Relaxed crystal structures

HgVO2(PO4) (P21/c), relaxed in HSE06:
{"group": "P2_1/n", "cell": {"a": 11.168, "b": 10.712, "c": 5.464, "beta": 114.85}, "sites": [["Hg", "4e", -0.0158, 0.8216, 0.3714], ["V", "4e", 0.3041, 0.0729, 0.2379], ["P", "4e", 0.2838, 0.9197, 0.7194], ["O", "4e", 0.1494, 0.1013, 0.1052], ["O", "4e", 0.3855, 0.2019, 0.3149], ["O", "4e", 0.3452, -0.0083, -0.0113], ["O", "4e", 0.3462, 0.9748, 0.5391], ["O", "4e", 0.1347, 0.9422, 0.5923], ["O", "4e", 0.3141, 0.7815, 0.7686]]}

TlAgV2O4(PO4)2 (P-1), relaxed in HSE06:
{"group": "P-1", "cell": {"a": 10.712, "b": 9.502, "c": 5.463, "alpha": 90.35, "beta": 107.22, "gamma": 90.88}, "sites": [["Tl", "2i", -0.0066, 0.8714, 0.2508], ["Ag", "2i", 0.4876, 0.6239, 0.7784], ["V", "2i", 0.2834, 0.0634, 0.2581], ["V", "2i", 0.8043, 0.4309, 0.7764], ["P", "2i", 0.2673, 0.8978, 0.744], ["P", "2i", 0.788, 0.5994, 0.2678], ["O", "2i", 0.1177, 0.0647, 0.1535], ["O", "2i", 0.3418, 0.2175, 0.2858], ["O", "2i", 0.3275, -0.0243, 0.0057], ["O", "2i", 0.333, 0.9743, 0.5577], ["O", "2i", 0.119, 0.9335, 0.6504], ["O", "2i", 0.2939, 0.7462, 0.7574], ["O", "2i", 0.6511, 0.4166, 0.6911], ["O", "2i", 0.8695, 0.2697, 0.8207], ["O", "2i", 0.8507, 0.5239, 0.5301], ["O", "2i", 0.8541, 0.5317, 0.0746], ["O", "2i", 0.6434, 0.5849, 0.1831], ["O", "2i", 0.8353, 0.7536, 0.3085]]}

NaTlV2O4(PO4)2 (P-1), relaxed in HSE06:
{"group": "P-1", "cell": {"a": 10.498, "b": 9.505, "c": 5.469, "alpha": 90.25, "beta": 107.65, "gamma": 90.6}, "sites": [["Tl", "2i", 0.9945, 0.8725, 0.2519], ["Na", "2i", 0.4867, 0.6115, 0.7734], ["V", "2i", 0.2891, 0.0653, 0.2608], ["V", "2i", 0.8037, 0.434, 0.7728], ["P", "2i", 0.2751, 0.8987, 0.7483], ["P", "2i", 0.7868, 0.5991, 0.2629], ["O", "2i", 0.1193, 0.0653, 0.1551], ["O", "2i", 0.3473, 0.2192, 0.2873], ["O", "2i", 0.3343, 0.9775, 0.0103], ["O", "2i", 0.3404, 0.9778, 0.5625], ["O", "2i", 0.1226, 0.9327, 0.6523], ["O", "2i", 0.3071, 0.7486, 0.7638], ["O", "2i", 0.6467, 0.4264, 0.6847], ["O", "2i", 0.8649, 0.2702, 0.8153], ["O", "2i", 0.8525, 0.5241, 0.5272], ["O", "2i", 0.857, 0.5322, 0.0729], ["O", "2i", 0.6399, 0.5813, 0.173], ["O", "2i", 0.8334, 0.7534, 0.3043]]}

V5O8(PO4)3 (P-4), relaxed in HSE06:
{"group": "P-4", "cell": {"a": 8.593, "c": 5.001}, "sites": [["V", "1a", 0, 0, 0], ["V", "4h", 0.2559, 0.2552, 0.732], ["P", "1c", 0.5, 0.5, 0], ["P", "2g", 0, 0.5, -0.0022], ["O", "4h", 0.2586, 0.2579, 0.4237], ["O", "4h", 0.1325, 0.0859, 0.8021], ["O", "4h", 0.3787, 0.4236, 0.8216], ["O", "4h", 0.4225, 0.1235, 0.8252], ["O", "4h", 0.6216, 0.0807, 0.1786]]}

TiVO3(PO4) (P4/n), relaxed in HSE06:
{"group": "P4/n", "origin": 2, "cell": {"a": 6.221, "c": 14.051}, "sites": [["V", "2a", 0.25, 0.75, 0], ["V", "2c", 0.25, 0.25, 0.8949], ["Ti", "2c", 0.25, 0.25, 0.5667], ["Ti", "2c", 0.25, 0.25, 0.3131], ["P", "4f", 0.25, 0.75, 0.6569], ["O", "2c", 0.25, 0.25, 0.7847], ["O", "2c", 0.25, 0.25, 0.4373], ["O", "8g", 0.3012, 0.9663, 0.9308], ["O", "8g", 0.2638, 0.9508, 0.5938], ["O", "8g", 0.2641, 0.9502, 0.2804]]}

V5O8(PO4)3 (P4/n), relaxed in r2SCAN:
{"group": "P4/n", "origin": 2, "cell": {"a": 6.084, "c": 17.64}, "sites": [["V", "2a", 0.25, 0.75, 0], ["V", "2c", 0.25, 0.25, 0.9152], ["V", "2c", 0.25, 0.25, 0.1835], ["V", "2c", 0.25, 0.25, 0.4292], ["V", "2c", 0.25, 0.25, 0.6757], ["P", "4f", 0.25, 0.75, 0.2542], ["P", "2b", 0.25, 0.75, 0.5], ["O", "2c", 0.25, 0.25, 0.8255], ["O", "2c", 0.25, 0.25, 0.0946], ["O", "2c", 0.25, 0.25, 0.34], ["O", "2c", 0.25, 0.25, 0.5865], ["O", "8g", 0.3197, 0.9645, 0.9431], ["O", "8g", 0.2919, 0.9501, 0.2035], ["O", "8g", 0.2914, 0.9509, 0.4498], ["O", "8g", 0.2921, 0.9503, 0.6955]]}

V5O8(PO4)3 (P4/n), relaxed in HSE06:
{"group": "P4/n", "origin": 2, "cell": {"a": 6.065, "c": 19.859}, "sites": [["V", "2a", 0.25, 0.75, 0], ["V", "2c", 0.25, 0.25, 0.924], ["V", "2c", 0.25, 0.25, 0.1897], ["V", "2c", 0.25, 0.25, 0.4352], ["V", "2c", 0.25, 0.25, 0.681], ["P", "4f", 0.25, 0.75, 0.2544], ["P", "2b", 0.25, 0.75, 0.5], ["O", "2c", 0.25, 0.25, 0.8459], ["O", "2c", 0.25, 0.25, 0.1122], ["O", "2c", 0.25, 0.25, 0.3576], ["O", "2c", 0.25, 0.25, 0.6034], ["O", "8g", 0.3176, 0.9639, 0.9497], ["O", "8g", 0.2861, 0.9515, 0.2096], ["O", "8g", 0.2862, 0.9517, 0.4553], ["O", "8g", 0.2863, 0.9516, 0.701]]}
